Relaxed structures from a DFT study of an adlayer of acac on Al/Sc-terminated Al3Sc(111)

They can include metastable forms and reference structures, such as a clean host or a free molecule. Learned potentials proposed many of the starting structures, and made any amorphous part.

A slab (Al84C40H56O16Sc28), relaxed in rev-vdW-DF2 with the first 56 atoms held:
224
Lattice="15.3199 0 0 -7.66 13.2674 0 0 0 27.5" pbc="T T F"
Sc 0 0 6
Al 7.66 0 6
Al 2.736 0.948 6
Al 10.396 0.948 6
Sc 5.471 1.895 6
Al 13.131 1.895 6
Al 0.547 2.843 6
Al 8.207 2.843 6
Al 3.283 3.791 6
Sc 10.943 3.791 6
Al -1.641 4.738 6
Al 6.019 4.738 6
Sc 1.094 5.686 6
Al 8.754 5.686 6
Al -3.83 6.634 6
Al 3.83 6.634 6
Al -1.094 7.581 6
Sc 6.566 7.581 6
Al 1.641 8.529 6
Al 9.301 8.529 6
Sc -3.283 9.477 6
Al 4.377 9.477 6
Al -0.547 10.424 6
Al 7.113 10.424 6
Al -5.471 11.372 6
Sc 2.189 11.372 6
Al -2.736 12.32 6
Al 4.924 12.32 6
Al 6.019 0.316 8.364
Al 13.678 0.316 8.364
Al 1.094 1.264 8.364
Sc 8.754 1.264 8.364
Al 3.83 2.211 8.364
Al 11.49 2.211 8.364
Sc -1.094 3.159 8.364
Al 6.566 3.159 8.364
Al 1.641 4.107 8.364
Al 9.301 4.107 8.364
Sc 4.377 5.054 8.364
Al 12.037 5.054 8.364
Al -0.547 6.002 8.364
Al 7.113 6.002 8.364
Al 2.189 6.95 8.364
Sc 9.848 6.95 8.364
Al -2.736 7.897 8.364
Al 4.924 7.897 8.364
Sc 0 8.845 8.364
Al 7.66 8.845 8.364
Al -4.924 9.793 8.364
Al 2.736 9.793 8.364
Al -2.189 10.74 8.364
Sc 5.471 10.74 8.364
Al 0.547 11.688 8.364
Al 8.207 11.688 8.364
Sc -4.377 12.636 8.364
Al 3.283 12.636 8.364
Sc 12.019 0.601 10.712
Al 7.062 1.616 10.741
Al 9.866 2.589 10.74
Al 4.925 3.454 10.704
Al 2.673 5.389 10.727
Al 8.226 7.291 10.669
Al -4.352 8.235 10.71
Sc 3.3 8.193 10.689
Al 6.034 9.144 10.692
Al -1.644 9.169 10.72
Al -3.826 11.093 10.711
Al 1.617 12.954 10.74
Al 4.365 0.66 10.765
Al -0.55 1.561 10.81
Sc 2.194 2.508 10.754
Al 12.557 3.474 10.832
Al 0.022 4.404 10.776
Sc 7.677 4.488 10.77
Al 5.418 6.274 10.789
Al 0.543 7.215 10.815
Al 1.093 10.078 10.812
Sc 8.727 10.105 10.791
Al 3.839 11.052 10.761
Sc -1.085 11.996 10.766
Al 6.592 12.011 10.766
Al -6.055 12.934 10.812
Al 10.453 5.388 10.877
Sc -2.161 6.33 10.861
Al 10.282 1.028 12.924
Al 8.188 2.775 12.948
Al 3.314 3.964 12.917
Al 4.4 9.485 12.893
Al 13.137 1.825 13.046
Al 6.025 4.735 13.042
Al 1.659 8.469 13.038
Al 9.433 8.493 12.988
Sc -3.256 9.574 13.047
Al -2.807 12.374 12.997
Al 7.627 0.148 13.141
Al 0.506 2.82 13.128
Al -1.643 4.53 13.082
Al 8.911 5.829 13.095
Sc 6.635 7.568 13.054
Al -5.426 11.427 13.099
Sc 2.195 11.425 13.126
Al 5.032 12.254 13.116
Al 2.712 0.919 13.243
Al 3.695 6.649 13.249
Al -1.081 7.752 13.224
Al -0.515 10.394 13.252
Sc 5.439 1.989 13.386
Al 6.96 10.364 13.425
Sc 15.312 0.005 13.459
Sc 10.886 3.717 13.549
Sc 0.958 5.659 13.636
Al -3.759 6.839 13.63
O 2.83 9.578 14.281
O 6.19 5.982 14.396
O -2.259 11.004 14.391
O 0.547 11.215 14.548
O 8.392 11.368 14.473
O 3.715 12.161 14.485
O -2.757 4.898 14.614
O 3.815 1.639 14.734
O 9.402 4.967 14.713
O -0.451 6.89 14.828
O 6.759 8.943 14.759
C 4.927 6.452 15.024
C 0.126 12.557 15.043
O 6.381 2.472 15.26
H 4.157 4.415 15.34
H 9.783 0.15 15.389
O -0.298 0.534 15.436
O 10.878 2.728 15.442
O -4.087 7.157 15.437
O 1.361 5.055 15.587
H -5.054 9.778 15.567
C -2.174 11.69 15.603
H -0.592 3.686 15.734
C 2.846 9.623 15.653
C 8.636 11.159 15.821
C 3.898 11.854 15.784
H 13.321 2.658 15.902
C -2.448 4.739 15.928
C 4.425 5.317 15.907
H 2.53 7.521 15.921
C 5.188 7.586 15.945
H -2.214 8.53 15.926
C 6.01 8.654 15.871
H 8.72 9.022 15.864
C -1.094 12.447 15.857
C 1.179 13.223 15.909
C 3.671 1.754 16.042
C 9.186 5.095 16.019
H 8.567 7.13 15.967
H -4.268 11.833 16.038
H 1.581 2.119 16.09
C -0.519 7.223 16.112
H 1.124 8.545 16.145
C 9.33 9.892 16.145
H 12.297 0.539 16.17
H 8.443 0.94 16.191
H 7.26 5.983 16.173
H -0.686 9.373 16.158
H 2.068 0.441 16.349
C -1.561 3.608 16.262
C 2.206 8.492 16.325
C 3.363 10.697 16.332
C 6.004 2.446 16.489
H 3.537 5.642 16.456
C 8.296 6.189 16.472
C -1.255 8.475 16.464
C -3.323 11.557 16.533
C 15.216 0.015 16.611
C 2.334 1.481 16.581
C 10.517 3.084 16.631
H 5.208 5.047 16.639
C -3.759 6.724 16.632
H 5.738 12.498 16.632
C 4.667 12.794 16.596
C 1.005 5.394 16.788
H 6.152 10.579 16.839
C 8.21 12.038 16.786
H 1.377 12.639 16.829
H -1.122 13.016 16.79
C 4.709 2.093 16.888
C 9.728 4.204 16.922
C -2.941 5.612 16.868
H 4.675 7.498 16.906
H -3.43 10.522 16.894
C 0.124 6.445 17.07
C 6.213 9.513 17.081
H 9.56 9.845 17.217
H -1.387 3.559 17.344
H 7.962 2.441 17.387
H 2.365 8.514 17.412
H 3.4 10.607 17.419
H -3.178 12.217 17.4
H -1.422 8.536 17.549
H 7.203 9.339 17.532
C 6.965 2.86 17.564
H 7.082 3.954 17.553
H 8.34 6.316 17.562
H 4.321 12.794 17.641
H 10.467 1.219 17.704
H 2.306 1.621 17.668
H 2.564 4.202 17.692
C -0.435 0.834 17.833
H 0.08 1.805 17.803
H 12.007 2.081 17.825
C 10.917 2.219 17.797
C -4.222 7.544 17.799
H 10.005 7.66 17.795
H -3.799 8.561 17.754
H 5.454 9.276 17.838
H 8.412 11.732 17.816
H 13.81 1.058 17.896
C 1.567 4.59 17.934
H -2.684 5.396 17.906
H 4.476 2.135 17.953
H 9.517 4.401 17.973
H 0.917 3.721 18.136
H -0.033 6.716 18.116
H 6.605 2.559 18.557
H 10.594 2.662 18.748
H -0.14 0.31 18.753
H -3.919 7.085 18.75
H 1.615 5.185 18.857

A slab (Al84C40H56O16Sc28), relaxed in rev-vdW-DF2 with the first 56 atoms held:
224
Lattice="15.3199 0 0 -7.66 13.2674 0 0 0 27.5" pbc="T T F"
Sc 0 0 6
Al 7.66 0 6
Al 2.736 0.948 6
Al 10.396 0.948 6
Sc 5.471 1.895 6
Al 13.131 1.895 6
Al 0.547 2.843 6
Al 8.207 2.843 6
Al 3.283 3.791 6
Sc 10.943 3.791 6
Al -1.641 4.738 6
Al 6.019 4.738 6
Sc 1.094 5.686 6
Al 8.754 5.686 6
Al -3.83 6.634 6
Al 3.83 6.634 6
Al -1.094 7.581 6
Sc 6.566 7.581 6
Al 1.641 8.529 6
Al 9.301 8.529 6
Sc -3.283 9.477 6
Al 4.377 9.477 6
Al -0.547 10.424 6
Al 7.113 10.424 6
Al -5.471 11.372 6
Sc 2.189 11.372 6
Al -2.736 12.32 6
Al 4.924 12.32 6
Al 6.019 0.316 8.364
Al 13.678 0.316 8.364
Al 1.094 1.264 8.364
Sc 8.754 1.264 8.364
Al 3.83 2.211 8.364
Al 11.49 2.211 8.364
Sc -1.094 3.159 8.364
Al 6.566 3.159 8.364
Al 1.641 4.107 8.364
Al 9.301 4.107 8.364
Sc 4.377 5.054 8.364
Al 12.037 5.054 8.364
Al -0.547 6.002 8.364
Al 7.113 6.002 8.364
Al 2.189 6.95 8.364
Sc 9.848 6.95 8.364
Al -2.736 7.897 8.364
Al 4.924 7.897 8.364
Sc 0 8.845 8.364
Al 7.66 8.845 8.364
Al -4.924 9.793 8.364
Al 2.736 9.793 8.364
Al -2.189 10.74 8.364
Sc 5.471 10.74 8.364
Al 0.547 11.688 8.364
Al 8.207 11.688 8.364
Sc -4.377 12.636 8.364
Al 3.283 12.636 8.364
Sc 12.018 0.6 10.716
Al 7.06 1.612 10.741
Al 9.864 2.585 10.74
Al 4.926 3.45 10.702
Al 2.673 5.386 10.725
Al 8.226 7.289 10.668
Al -4.352 8.233 10.709
Sc 3.299 8.189 10.688
Al 6.033 9.142 10.691
Al -1.644 9.165 10.723
Al -3.826 11.087 10.714
Al 1.615 12.951 10.739
Al 4.364 0.656 10.768
Al -0.552 1.561 10.809
Sc 2.193 2.506 10.755
Al 12.554 3.474 10.826
Al 0.018 4.402 10.775
Sc 7.679 4.485 10.769
Al 5.419 6.271 10.788
Al 0.542 7.212 10.811
Al 1.092 10.074 10.811
Sc 8.726 10.102 10.794
Al 3.838 11.049 10.76
Sc -1.086 11.991 10.767
Al 6.591 12.009 10.767
Al -6.055 12.931 10.811
Al 10.453 5.386 10.879
Sc -2.162 6.329 10.856
Al 10.276 1.019 12.925
Al 8.183 2.768 12.948
Al 3.32 3.958 12.912
Al 4.399 9.48 12.893
Al 6.028 4.729 13.041
Al 1.657 8.462 13.035
Al 9.436 8.485 12.992
Al -2.806 12.365 12.998
Al 7.622 0.141 13.145
Al 13.133 1.832 13.05
Al 0.499 2.814 13.124
Al -1.657 4.534 13.077
Al 8.913 5.827 13.095
Sc 6.637 7.565 13.052
Sc -3.256 9.558 13.05
Al -5.427 11.42 13.104
Sc 2.191 11.418 13.124
Al 5.027 12.249 13.117
Al 2.71 0.912 13.238
Al 3.697 6.643 13.245
Al -1.081 7.742 13.23
Al -0.517 10.385 13.256
Sc 15.306 0.001 13.449
Sc 5.438 1.984 13.388
Al 6.958 10.36 13.425
Sc 10.874 3.707 13.539
Sc 0.961 5.648 13.615
Al -3.75 6.823 13.692
O 2.826 9.568 14.277
O 6.189 5.979 14.392
O -2.252 10.991 14.389
O 0.548 11.208 14.548
O 8.386 11.367 14.473
O 3.71 12.15 14.486
O -2.793 4.971 14.604
O 3.813 1.627 14.729
O 9.396 4.964 14.713
O -0.433 6.865 14.824
O 6.755 8.938 14.759
C 4.926 6.444 15.021
C 0.123 12.547 15.047
O 6.373 2.46 15.269
H 4.157 4.405 15.339
H 9.778 0.148 15.388
O 15.004 0.533 15.424
O 10.878 2.728 15.435
O -4.143 7.188 15.478
O 1.383 5.019 15.558
C 2.836 9.611 15.649
H -5.078 9.771 15.571
C -2.168 11.664 15.609
H -0.629 3.741 15.7
C 8.62 11.161 15.825
C 3.889 11.842 15.785
H 13.288 2.705 15.869
C -2.486 4.787 15.923
C 4.431 5.306 15.905
H 2.525 7.508 15.918
C 5.182 7.579 15.941
H -2.216 8.464 15.95
C 6.003 8.648 15.868
H 8.697 9.024 15.891
C -1.092 12.425 15.866
C 1.176 13.218 15.91
C 3.666 1.723 16.038
C 9.171 5.084 16.018
H 8.543 7.117 15.974
H 1.577 2.083 16.093
C -0.506 7.174 16.115
H 1.112 8.528 16.119
H -4.259 11.798 16.055
H 12.281 0.528 16.174
H 8.436 0.934 16.191
C -1.594 3.654 16.234
H 7.241 5.964 16.18
H -0.7 9.321 16.202
C 9.311 9.895 16.157
H 2.066 0.399 16.297
C 2.192 8.479 16.315
C 3.35 10.684 16.331
C 5.993 2.425 16.497
H 3.548 5.63 16.465
C 8.276 6.174 16.476
C -1.258 8.41 16.489
C -3.312 11.51 16.54
C 15.193 0.019 16.601
C 2.329 1.43 16.565
C 10.508 3.076 16.625
H 5.221 5.034 16.629
H 5.727 12.491 16.632
C 4.654 12.782 16.598
C -3.811 6.744 16.67
C 1.033 5.346 16.764
H 6.142 10.572 16.837
C 8.185 12.042 16.784
H 1.377 12.637 16.831
H -1.118 12.984 16.806
C 4.698 2.062 16.89
C 9.71 4.188 16.918
C -2.98 5.639 16.882
H 4.666 7.491 16.9
H -3.419 10.466 16.874
C 0.148 6.39 17.06
C 6.2 9.507 17.08
H 9.551 9.86 17.226
H -1.41 3.594 17.314
H 7.948 2.419 17.403
H 2.335 8.504 17.405
H 3.382 10.595 17.419
H -3.164 12.148 17.423
H 7.187 9.331 17.537
C 6.95 2.834 17.577
H 7.064 3.93 17.572
H 2.581 4.116 17.634
H 8.323 6.297 17.566
H -1.43 8.447 17.573
H 4.31 12.779 17.644
H 10.469 1.209 17.695
H 2.297 1.534 17.656
C -0.461 0.847 17.815
H 0.07 1.81 17.789
H 12.003 2.082 17.819
C 10.912 2.212 17.79
C -4.274 7.547 17.848
H 9.956 7.688 17.831
H -3.828 8.556 17.835
H 5.436 9.271 17.831
H 8.381 11.74 17.816
H 13.787 1.089 17.86
C 1.603 4.535 17.901
H -2.717 5.403 17.914
H 4.462 2.09 17.954
H 9.494 4.379 17.969
H 0.933 3.688 18.132
H -0.009 6.645 18.11
H 6.586 2.528 18.568
H 15.131 0.323 18.742
H 10.585 2.651 18.741
H 1.696 5.137 18.816
H -3.995 7.059 18.792

A slab (Al84C45H63O18Sc28), relaxed in rev-vdW-DF2 with the first 56 atoms held:
238
Lattice="15.3199 0 0 -7.66 13.2674 0 0 0 27.5" pbc="T T F"
Sc 0 0 6
Al 7.66 0 6
Al 2.736 0.948 6
Al 10.396 0.948 6
Sc 5.471 1.895 6
Al 13.131 1.895 6
Al 0.547 2.843 6
Al 8.207 2.843 6
Al 3.283 3.791 6
Sc 10.943 3.791 6
Al -1.641 4.738 6
Al 6.019 4.738 6
Sc 1.094 5.686 6
Al 8.754 5.686 6
Al -3.83 6.634 6
Al 3.83 6.634 6
Al -1.094 7.581 6
Sc 6.566 7.581 6
Al 1.641 8.529 6
Al 9.301 8.529 6
Sc -3.283 9.477 6
Al 4.377 9.477 6
Al -0.547 10.424 6
Al 7.113 10.424 6
Al -5.471 11.372 6
Sc 2.189 11.372 6
Al -2.736 12.32 6
Al 4.924 12.32 6
Al 6.019 0.316 8.364
Al 13.678 0.316 8.364
Al 1.094 1.264 8.364
Sc 8.754 1.264 8.364
Al 3.83 2.211 8.364
Al 11.49 2.211 8.364
Sc -1.094 3.159 8.364
Al 6.566 3.159 8.364
Al 1.641 4.107 8.364
Al 9.301 4.107 8.364
Sc 4.377 5.054 8.364
Al 12.037 5.054 8.364
Al -0.547 6.002 8.364
Al 7.113 6.002 8.364
Al 2.189 6.95 8.364
Sc 9.848 6.95 8.364
Al -2.736 7.897 8.364
Al 4.924 7.897 8.364
Sc 0 8.845 8.364
Al 7.66 8.845 8.364
Al -4.924 9.793 8.364
Al 2.736 9.793 8.364
Al -2.189 10.74 8.364
Sc 5.471 10.74 8.364
Al 0.547 11.688 8.364
Al 8.207 11.688 8.364
Sc -4.377 12.636 8.364
Al 3.283 12.636 8.364
Al 7.049 1.595 10.742
Al 9.864 2.545 10.72
Al 12.527 3.473 10.695
Al 0.029 4.433 10.715
Sc 7.655 4.425 10.699
Al 2.727 5.374 10.724
Sc -2.145 6.331 10.717
Al 5.44 6.304 10.711
Al 0.571 7.287 10.702
Al 8.288 7.256 10.712
Sc 3.306 8.244 10.699
Al -4.327 8.255 10.718
Al 6.066 9.176 10.662
Al 1.109 10.129 10.694
Al 3.872 11.027 10.747
Al 6.629 11.976 10.701
Sc 11.997 0.563 10.822
Al 4.327 0.689 10.756
Al -0.605 1.622 10.782
Al 4.844 3.524 10.824
Al 10.429 5.363 10.759
Sc -1.161 11.982 10.807
Al -6.035 12.951 10.766
Al 1.581 12.963 10.823
Sc 2.121 2.538 10.88
Al -1.629 9.163 10.86
Sc 8.779 10.054 10.898
Al -3.877 11.082 10.955
Al -1.628 4.546 12.931
Al 7.55 0.104 13
Al 13.014 1.871 13.004
Al 6.181 4.709 12.987
Al 8.848 5.675 12.988
Al 3.752 6.717 13.036
Al 11.384 6.684 12.964
Sc 6.587 7.55 12.965
Al 1.581 8.531 12.971
Al 4.562 9.387 13.015
Sc -0.016 0.069 13.126
Al 8.259 2.768 13.11
Al -0.982 7.438 13.098
Al -0.439 10.371 13.135
Al 5.099 12.157 13.052
Al 2.693 0.814 13.166
Al 10.26 0.978 13.207
Sc 5.345 1.988 13.214
Sc 1.152 5.699 13.17
Sc 2.248 11.337 13.191
Al -5.563 11.443 13.258
Sc 10.963 3.689 13.357
Al -2.684 12.402 13.435
Sc -3.291 9.348 13.55
Al 7.162 10.377 13.73
Al 9.205 8.272 13.754
O -3.064 5.308 14.062
O 4.142 10.866 14.168
O 6.811 3.396 14.27
O -0.37 4.435 14.302
O 5.823 5.973 14.29
O 14.138 1.519 14.443
Al 1.071 3.034 14.421
Al 3.289 4.513 14.63
O -1.327 9.37 14.572
O -3.994 11.295 14.55
O 2.325 13.083 14.624
O 4.423 3.118 14.874
C -0.438 5.838 14.948
O -1.449 12.054 14.889
H 1.709 6.371 15.222
H 3.421 8.386 15.237
C 3.129 10.563 15.245
O 11.56 3.06 15.291
H 6.026 0.973 15.412
C -2.883 5.728 15.377
C 6.142 5.96 15.629
O 8.775 8.036 15.593
H 1.042 8.629 15.568
O -3.792 8.828 15.57
O 6.938 10.331 15.598
H 0.555 0.337 15.668
C 13.988 1.248 15.747
C 6.668 3.498 15.728
H 10.645 6.8 15.73
H 6.839 12.481 15.678
C -1.637 5.985 15.778
C 0.786 6.069 15.781
H 5.985 8.083 15.81
H 0.901 10.341 15.751
C -0.949 9.267 15.864
C 3.501 9.266 15.899
C -4.088 11.5 15.912
C 2.676 12.867 15.927
H 7.895 1.72 15.95
H -6.159 11.971 15.963
C 14.882 0.15 16.132
H 4.372 0.93 16.069
C 5.237 2.884 16.059
H 8.752 3.266 16.141
H 10.527 5.071 16.058
C 11.192 5.939 16.135
C 0.488 9.395 16.132
C 5.353 1.39 16.186
O 0.927 2.917 16.239
C 6.666 4.893 16.226
H -5.764 10.273 16.166
C 3.061 11.62 16.245
C -1.671 11.917 16.186
O 3.417 5.178 16.295
H 4.581 7.12 16.328
C 5.678 7.168 16.332
H 4.531 9.322 16.274
H 2.39 0.845 16.374
C 7.813 2.734 16.358
C 12.097 2.796 16.434
H 1.007 5.202 16.41
H 0.593 6.918 16.447
C -5.444 11.288 16.442
H 10.135 1.652 16.473
C 13.162 1.894 16.63
H 0.421 12.115 16.621
C -3.215 8.874 16.722
C -2.984 11.766 16.669
H -1.491 6.295 16.809
C 8.444 8.051 16.837
H 2.856 9.077 16.768
C 10.121 0.669 16.938
C -1.829 8.943 16.87
C 7.001 10.111 16.869
H 8.82 5.95 17.063
C -0.541 12.114 17.145
H 14.997 0.016 17.212
H 5.759 1.124 17.169
H 11.424 6.133 17.187
H 0.704 9.294 17.204
H 5.479 11.615 17.212
C 4.659 3.458 17.323
H 6.843 4.974 17.297
H 3.224 11.378 17.302
H 9.145 0.549 17.432
C 2.219 1.231 17.387
C 1.2 2.338 17.381
C 3.84 4.53 17.384
H 6.009 7.191 17.375
H 7.686 2.675 17.451
C 7.747 9.095 17.467
H -5.49 11.408 17.531
H 10.487 3.694 17.608
H 10.894 0.618 17.714
H 13.358 1.632 17.672
C 11.532 3.383 17.71
C 8.74 6.838 17.692
H -3.139 11.843 17.749
H -0.634 13.069 17.692
H 3.17 1.64 17.756
C 6.12 10.936 17.784
H -1.415 8.881 17.879
H -5.058 9.045 17.867
H -0.523 11.32 17.909
H 1.919 0.408 18.05
H 12.145 4.25 18.007
C -3.993 8.864 18.016
O -0.625 4.655 18.187
H 4.974 2.981 18.255
H 9.674 6.955 18.256
H 7.938 6.688 18.429
H 5.479 10.273 18.386
H 11.604 2.651 18.527
H -3.857 7.905 18.545
H 7.604 8.981 18.544
H 6.731 11.519 18.493
C 0.637 2.672 18.599
C 3.348 5.126 18.671
H 2.249 5.185 18.668
H -3.595 9.643 18.685
H 3.729 6.158 18.765
C -0.264 3.743 18.946
H 0.955 2.039 19.432
H 3.675 4.545 19.544
C -0.789 3.716 20.38
H -1.498 2.881 20.506
H -1.306 4.657 20.599
H 0.024 3.56 21.105

A slab (Al84C45H63O18Sc28), relaxed in rev-vdW-DF2 with the first 56 atoms held:
238
Lattice="15.3199 0 0 -7.66 13.2674 0 0 0 27.5" pbc="T T F"
Sc 0 0 6
Al 7.66 0 6
Al 2.736 0.948 6
Al 10.396 0.948 6
Sc 5.471 1.895 6
Al 13.131 1.895 6
Al 0.547 2.843 6
Al 8.207 2.843 6
Al 3.283 3.791 6
Sc 10.943 3.791 6
Al -1.641 4.738 6
Al 6.019 4.738 6
Sc 1.094 5.686 6
Al 8.754 5.686 6
Al -3.83 6.634 6
Al 3.83 6.634 6
Al -1.094 7.581 6
Sc 6.566 7.581 6
Al 1.641 8.529 6
Al 9.301 8.529 6
Sc -3.283 9.477 6
Al 4.377 9.477 6
Al -0.547 10.424 6
Al 7.113 10.424 6
Al -5.471 11.372 6
Sc 2.189 11.372 6
Al -2.736 12.32 6
Al 4.924 12.32 6
Al 6.019 0.316 8.364
Al 13.678 0.316 8.364
Al 1.094 1.264 8.364
Sc 8.754 1.264 8.364
Al 3.83 2.211 8.364
Al 11.49 2.211 8.364
Sc -1.094 3.159 8.364
Al 6.566 3.159 8.364
Al 1.641 4.107 8.364
Al 9.301 4.107 8.364
Sc 4.377 5.054 8.364
Al 12.037 5.054 8.364
Al -0.547 6.002 8.364
Al 7.113 6.002 8.364
Al 2.189 6.95 8.364
Sc 9.848 6.95 8.364
Al -2.736 7.897 8.364
Al 4.924 7.897 8.364
Sc 0 8.845 8.364
Al 7.66 8.845 8.364
Al -4.924 9.793 8.364
Al 2.736 9.793 8.364
Al -2.189 10.74 8.364
Sc 5.471 10.74 8.364
Al 0.547 11.688 8.364
Al 8.207 11.688 8.364
Sc -4.377 12.636 8.364
Al 3.283 12.636 8.364
Sc 7.652 4.409 10.638
Al 2.769 5.411 10.63
Sc 12.022 0.633 10.739
Al 9.859 2.528 10.704
Al 4.959 3.457 10.734
Al 10.36 5.269 10.73
Al 0.532 7.245 10.745
Al 8.307 7.251 10.719
Al -4.392 8.261 10.7
Sc 8.792 10.133 10.732
Al -3.835 11.013 10.69
Al -0.56 1.558 10.777
Al 7.159 1.569 10.844
Al 12.533 3.469 10.758
Al -0.076 4.415 10.75
Al 5.475 6.321 10.789
Sc -2.268 6.359 10.752
Sc 3.285 8.248 10.767
Al 6.056 9.146 10.788
Al -1.585 9.158 10.834
Al 1.075 10.098 10.79
Al 3.913 11.062 10.779
Sc -1.121 12.023 10.832
Al 6.608 12.087 10.751
Al 1.635 12.927 10.798
Al 4.382 0.675 10.851
Al -5.909 12.965 10.851
Sc 2.132 2.59 10.967
Al 7.158 10.548 12.829
Al 11.051 6.702 12.945
Al 10.479 1.012 12.986
Al 8.305 2.967 13.015
Al 3.641 4.268 12.995
Sc 1.283 5.599 12.989
Al -2.187 4.772 13.084
Al 6.142 4.959 13.092
Al 8.824 5.436 13.149
Al -1.061 7.287 13.142
Sc 6.849 7.596 13.118
Al 1.791 8.302 13.134
Al -3.098 12.198 13.054
Al 4.585 8.991 13.247
Sc -3.289 9.301 13.207
Al -0.855 10.556 13.248
Al 5.209 12.548 13.208
Al -0.079 13.161 13.248
Sc 0.267 0.054 13.314
Al 13.064 1.951 13.269
Al 0.174 2.956 13.326
Sc 2.35 11.132 13.289
Sc 5.558 2.155 13.406
Al -5.535 10.859 13.425
Al 2.667 1.528 13.551
O -0.644 5.46 13.88
O 4.076 0.366 14.246
O 3.647 2.907 14.345
Al 3.818 6.647 14.281
O 3.99 10.298 14.33
O 0.612 10.741 14.336
O 2.77 12.936 14.281
O -2.236 7.969 14.419
O 6.746 0.945 14.539
O 7.912 8.742 14.498
C 9.089 1.608 14.604
C 0.058 8.426 14.589
C 9.089 0.085 14.698
Sc 10.749 3.624 14.719
C -1.334 9.059 14.742
C 1.159 9.459 14.729
C 6.381 10.609 14.691
C 7.622 2.072 14.766
O 12.272 5.047 14.817
Al 9.663 8.144 14.846
C 5.003 11.239 14.812
O -6.264 11.894 14.812
O 1.417 1.322 14.933
H 2.074 4.598 14.89
C 6.546 9.125 14.878
C -0.135 4.44 14.958
O 12.246 2.182 15.138
C 1.193 4.987 15.442
H 1.208 6.089 15.436
H 0.172 7.676 15.388
H 7.009 11.214 15.352
H 9.646 1.968 15.494
C 4.57 2.839 15.472
H 14.086 0.345 15.641
C 4.261 0.393 15.651
H 5.173 4.901 15.794
H -2.308 11.881 15.911
H 6.996 3.744 16.021
C -2.34 5.052 16.008
O 9.022 6.763 15.963
H 6.255 7.347 16.021
C 7.413 2.739 16.117
C -1.079 4.582 16.084
C 6.143 8.436 16.144
C 1.762 9.53 16.112
C -6.446 11.964 16.149
C 1.164 12.953 16.143
C 4.487 1.605 16.196
H -0.602 1.905 16.157
O 3.34 6.808 16.161
C -1.6 9.531 16.153
H 2.529 10.305 16.178
H -4.051 11.663 16.156
C 1.574 1.135 16.274
C 12.639 1.757 16.339
C 4.628 4.082 16.295
H 2.233 8.575 16.347
O -4.708 8.845 16.325
H -2.656 9.792 16.265
C 4.655 11.588 16.253
H 1.243 11.876 16.294
H 3.765 12.226 16.324
C -3.213 12.363 16.314
C 13.97 1.14 16.406
H 5.087 8.644 16.358
H 8.445 9.858 16.418
H -0.979 10.401 16.408
H 0.153 13.263 16.443
H 1.378 4.742 16.49
H 3.639 4.472 16.574
H 6.734 2.127 16.723
H 8.358 2.83 16.659
H 2.458 3.031 16.747
O 10.388 3.58 16.697
H 5.489 12.109 16.735
H 9.553 0.189 16.811
H 4.475 10.666 16.836
C -6.295 13.158 16.826
H -2.845 6.873 16.934
H -1.351 8.712 16.852
H 0.989 9.723 16.875
H 6.747 8.736 17.023
C 8.497 10.78 16.989
H -0.633 4.613 17.08
C -2.986 5.796 17.128
C 1.762 2.309 17.173
H 5.157 3.858 17.232
H 7.221 5.469 17.206
H 11.262 5.597 17.208
H 4.71 1.626 17.267
C 8.915 6.752 17.252
O 0.233 7.059 17.308
H 14.187 0.738 17.402
H 0.81 2.83 17.371
H 5.5 6.198 17.415
H -3.069 12.514 17.395
C 11.906 1.963 17.512
C 3.402 6.721 17.464
H 7.513 10.94 17.46
C -4.838 8.598 17.595
C 10.845 2.843 17.684
H 8.702 4.728 17.778
C 8.102 5.646 17.83
H -6.104 10.652 17.811
H -6.348 13.104 17.917
H 2.164 1.973 18.14
H -2.493 5.556 18.082
C 4.761 6.565 18.121
C 9.585 7.651 18.089
H -3.846 10.4 18.243
C 0.942 7.025 18.326
H 12.283 1.456 18.402
C 2.363 6.806 18.391
H 5.112 7.538 18.5
H -2.943 8.91 18.54
C -3.954 9.351 18.547
H 7.809 5.839 18.87
H 9.125 2.776 18.982
C 10.2 3.021 19.027
H 4.704 5.875 18.974
H 9.481 7.533 19.167
H 10.28 4.069 19.361
H 2.729 6.741 19.418
H -0.814 7.082 19.577
H -4.343 9.298 19.572
C 0.265 7.258 19.676
H 10.67 2.375 19.78
H 0.419 8.306 19.98
H 0.678 6.621 20.471
